Relaxed surfaces of Cu2CdSiTeS3 (Cm)

Miller indices refer to the conventional cell with roughly a = 8.0 Å, b = 7.9 Å, c = 6.6 Å, beta = 125.5°. A slab's termination, or an adsorbate's site, needn't be the most stable one. Unless it was free, the lattice is the bulk crystal's, which may come from another functional.

A (010) slab (3 Cd, 6 Cu, 9 S, 3 Si and 3 Te atoms), relaxed in r2SCAN:
24
Lattice="6.5515 0 0 -1.8786 6.4897 0 0 0 25.8792" pbc="T T F"
S 2.252 0.919 7.114
Cu 0.291 0.571 7.847
Te 1.549 4.166 8.604
Si 3.036 0.157 8.876
S 5.133 0.781 9.081
Cd -0.8 3.181 9.478
S 2.054 0.862 10.696
Cu 4.611 6.445 10.736
Cu 2.076 3.22 10.959
S 4.291 4.193 11.242
Te 5.566 0.978 12.94
Si 5.415 3.471 12.94
S 0.991 3.914 12.94
Cd 1.104 6.47 12.94
S 4.291 4.193 14.637
Cu 2.076 3.22 14.921
Cu 4.611 6.445 15.143
S 2.054 0.862 15.183
Cd -0.8 3.181 16.401
S 5.133 0.781 16.798
Si 3.036 0.157 17.004
Te 1.549 4.166 17.275
Cu 0.291 0.571 18.032
S 2.252 0.919 18.765

A (111) slab (4 Cd, 8 Cu, 12 S, 4 Si and 4 Te atoms), relaxed in r2SCAN with the first 13 atoms held:
32
Lattice="5.634 0 0 -2.7584 9.8828 0 0 0 25.9918" pbc="T T F"
Si 4.169 2.545 10.778
S 2.994 0.78 11.209
Cu 1.631 8.808 11.381
Te -0.114 6.958 11.766
Cd 1.506 4.759 12.223
S -0.217 2.837 12.522
Cu 1.264 1.056 12.74
S 2.963 9.021 13.252
Si -1.507 7.294 13.809
S 2.953 5.529 14.24
Cu 4.348 3.674 14.411
Te 2.603 1.824 14.797
Cd 1.465 9.508 15.253
S 0.278 9.351 7.31
S 0.229 5.912 8.025
Si 1.061 7.778 8.306
Te -0.289 2.256 8.571
Cu 1.227 4.209 9.042
Cd 1.471 0.244 9.144
S 2.766 7.962 9.521
Cu -1.369 6.181 9.662
S 3.043 4.325 10.277
S -0.251 7.564 15.539
Cu 1.53 5.928 16.057
S 0.104 3.98 16.243
Si 1.198 2.206 16.836
Cu -1.892 8.094 16.954
S 0.11 0.379 17.278
Cd 3.716 4.607 17.664
Cu 3.971 1.297 18.038
Te 2.26 6.74 18.394
S 2.339 2.55 18.607

A (11-2) slab (4 Cd, 8 Cu, 12 S, 4 Si and 4 Te atoms), relaxed in r2SCAN with the first 11 atoms held:
32
Lattice="5.634 0 0 -2.634 10.0859 0 0 0 26.0623" pbc="T T F"
S 3.046 4.599 11.18
Cu 1.714 6.378 11.798
S 2.783 8.444 11.86
Si 4.169 0.057 12.352
Te -0.073 2.044 12.933
Cu 4.222 4.231 13.13
S 0.319 5.731 13.544
Cd -1.128 7.882 13.722
S 0.371 9.898 14.15
Cu 1.672 1.591 14.767
S 2.741 3.657 14.83
S 3.096 5.143 7.598
S -2.29 9.561 7.873
Cu 1.377 3.993 8.158
Cd 2.174 7.464 8.241
S -0.337 2.965 8.905
Cu 4.491 0.256 9.183
Si 4.25 4.793 9.379
Te -0.043 6.859 9.89
Cu -1.621 8.984 9.965
S 2.883 0.371 10.63
Cd 1.519 2.586 10.726
Si 1.477 5.335 15.322
Te 2.829 7.383 15.904
Cu 1.339 9.527 16.226
S 0.192 0.974 16.464
Cd 4.359 3.257 16.881
S 0.402 5.106 17.132
Cu -0.634 7.077 17.095
Si 1.949 0.706 17.591
S 0.117 8.927 18.034
Te 2.776 2.483 19.012

A (111) slab (6 Cd, 12 Cu, 18 S, 6 Si and 6 Te atoms), relaxed in r2SCAN with the first 16 atoms held:
48
Lattice="5.634 0 0 -2.7584 9.8828 0 0 0 32.0535" pbc="T T F"
S 2.963 9.021 13.252
Si -1.507 7.294 13.809
S 2.953 5.529 14.24
Cu 4.348 3.674 14.411
Te 2.603 1.824 14.797
Cd 1.465 9.508 15.253
S -0.259 7.586 15.553
Cu 1.222 5.805 15.771
S 0.046 3.887 16.283
Si 1.21 2.161 16.84
S 0.036 0.395 17.271
Cu -1.328 8.424 17.442
Te 2.561 6.573 17.828
Cd 4.182 4.374 18.284
S 2.458 2.452 18.583
Cu 3.939 0.671 18.802
S 0.305 9.345 7.281
S 0.205 5.928 8.072
Si 1.067 7.783 8.309
Te -0.293 2.27 8.505
Cu 1.218 4.212 9.049
Cd 1.447 0.234 9.077
S 2.767 7.97 9.532
Cu -1.399 6.172 9.72
S 3.02 4.311 10.304
Si 4.165 2.518 10.709
S 2.957 0.776 11.145
Cu 1.618 8.831 11.383
Te -0.091 6.947 11.796
Cd 1.47 4.708 12.29
S -0.242 2.784 12.483
Cu 1.277 1.046 12.726
S 0.005 8.635 19.315
Si 1.168 6.897 19.87
S -0.028 5.155 20.319
Cu 1.398 3.303 20.501
Te -0.332 1.426 20.847
Cd -1.498 9.05 21.35
S 2.406 7.152 21.618
Cu -1.437 5.54 22.141
S 2.789 3.589 22.314
Si 3.887 1.808 22.882
Cu 0.77 7.7 23.029
S 0.036 9.869 23.341
Cd 0.768 4.206 23.743
Cu 1.019 0.904 24.089
Te -0.696 6.338 24.477
S 5.018 2.15 24.661
